Relaxed point defects in SbAs3Sc4 (Pm-3m)

Each is one defect in a periodic cell, named by the atoms that it adds and removes. Nearby atoms may have rearranged, and its site needn't be the most stable one. Unless it was free, the lattice is the bulk crystal's, which may come from another functional.

One interstitial H atom (As12HSb4Sc16), relaxed in r2SCAN+rVV10 with the lattice free:
33
Lattice="-5.5742 -5.5747 -5.5941 -5.5548 -5.5559 5.5559 -5.5742 5.5941 5.5747" pbc="T T T"
As -5.666 -2.897 -2.724
Sb -5.573 -5.564 -0.056
Sc -8.359 -5.571 -0.049
As -8.352 -2.787 -0.048
Sc -8.374 -0.004 -0.03
Sc -2.8 -0.016 -0.022
Sc -5.552 -2.773 0.055
H -10.354 -7.503 1.882
As -8.365 -5.582 2.747
As -11.147 -2.798 2.745
Sc -8.361 -2.791 2.743
Sc -11.126 -0.082 2.727
Sc -11.163 -5.521 2.75
As -5.573 -2.791 2.772
As -8.357 -0.006 2.758
Sc -5.569 -0.004 2.76
As -2.778 0.003 2.761
Sc -8.324 2.769 2.779
As -5.599 2.784 2.764
Sb -11.143 -5.55 5.531
As -13.939 -2.773 5.536
Sc -11.149 -2.764 5.533
As -8.362 -2.783 5.532
Sc -5.589 -2.796 5.494
Sc -8.362 0.002 5.546
Sb -5.578 0.001 5.548
As -8.357 2.791 5.554
Sc -5.569 2.788 5.552
Sc -8.431 -2.756 8.304
Sc -11.149 0.016 8.312
As -8.362 0.016 8.332
Sc -8.361 2.805 8.339
Sb -11.143 0.017 11.098
